Relaxed surfaces of BaLa11 (P-3m1)

Miller indices refer to the conventional cell with roughly a = 3.8 Å, c = 73.6 Å. A slab's termination, or an adsorbate's site, needn't be the most stable one. Unless it was free, the lattice is the bulk crystal's, which may come from another functional.

A (0001) slab (2 Ba and 22 La atoms, net moment 0.9 μB), relaxed in r2SCAN+rVV10:
24
Lattice="3.8157 0 0 -1.9079 3.3045 0 0 0 85.4597" pbc="T T F"
Ba 0 2.203 7.935
La 1.908 1.102 11.234
La 0 0 14.231
La 0 2.203 17.244
La 0 0 20.229
La 1.908 1.102 23.223
La 0 0 26.213
La 0 2.203 29.199
La 0 0 32.193
La 1.908 1.102 35.18
La 0 0 38.186
La 0 2.203 41.205
La 1.908 1.102 44.255
La 0 0 47.274
La 0 2.203 50.28
La 0 0 53.267
La 1.908 1.102 56.261
La 0 0 59.247
La 0 2.203 62.236
La 0 0 65.231
La 1.908 1.102 68.216
La 0 0 71.228
La 0 2.203 74.226
Ba 1.908 1.102 77.524
